Relaxed structures: Mn7Pd9

Biaxial strain was applied to Mn7Pd9 in the (110) plane. Positive strain is tensile. The atoms and the rest of the lattice relaxed, so that the only stress is the imposed one.

Mn7Pd9 (I4/mmm), spin-polarized, not the ground state, relaxed in PBEsol (VASP):
{"group": "I4/mmm", "cell": {"a": 8.141, "c": 6.941}, "sites": [["Mn", "2a", 0, 0, 0], ["Mn", "4c", 0, 0.5, 0], ["Mn", "8h", 0.2354, 0.2354, 0.5], ["Pd", "2b", 0, 0, 0.5], ["Pd", "16n", 0, 0.2519, 0.2335]]}

Mn7Pd9 (I4/mmm), -1.2% biaxial strain in the (110) plane, spin-polarized, not the ground state, relaxed in PBEsol (VASP):
{"group": "Fmmm", "cell": {"a": 6.858, "b": 11.375, "c": 11.669}, "sites": [["Mn", "4a", 0, 0, 0], ["Mn", "8c", 0, 0.25, 0.25], ["Mn", "8h", 0, 0.2356, 0.5], ["Mn", "8i", 0, 0, 0.2646], ["Pd", "4b", 0, 0, 0.5], ["Pd", "32p", 0.2333, 0.1259, 0.1262]]}

Mn7Pd9 (I4/mmm), +1.2% biaxial strain in the (110) plane, spin-polarized, not the ground state, relaxed in PBEsol (VASP):
{"group": "Fmmm", "cell": {"a": 7.025, "b": 11.38, "c": 11.651}, "sites": [["Mn", "4a", 0, 0, 0], ["Mn", "8c", 0, 0.25, 0.25], ["Mn", "8h", 0, 0.2355, 0.5], ["Mn", "8i", 0, 0, 0.2647], ["Pd", "4b", 0, 0, 0.5], ["Pd", "32p", 0.2337, 0.1257, 0.126]]}

Mn7Pd9 (I4/mmm), +2.4% biaxial strain in the (110) plane, spin-polarized, not the ground state, relaxed in PBEsol (VASP):
{"group": "Fmmm", "cell": {"a": 7.108, "b": 11.268, "c": 11.789}, "sites": [["Mn", "4a", 0, 0, 0], ["Mn", "8c", 0, 0.25, 0.25], ["Mn", "8h", 0, 0.2358, 0.5], ["Mn", "8i", 0, 0, 0.2648], ["Pd", "4b", 0, 0, 0.5], ["Pd", "32p", 0.2339, 0.1256, 0.1261]]}

Mn7Pd9 (I4/mmm), +2.4% biaxial strain in the (110) plane, other dimensions held, spin-polarized, not the ground state, relaxed in PBEsol (VASP):
{"group": "Fmmm", "cell": {"a": 7.108, "b": 11.513, "c": 11.789}, "sites": [["Mn", "4a", 0, 0, 0], ["Mn", "8c", 0, 0.25, 0.25], ["Mn", "8h", 0, 0.2351, 0.5], ["Mn", "8i", 0, 0, 0.2651], ["Pd", "4b", 0, 0, 0.5], ["Pd", "32p", 0.2335, 0.1257, 0.126]]}
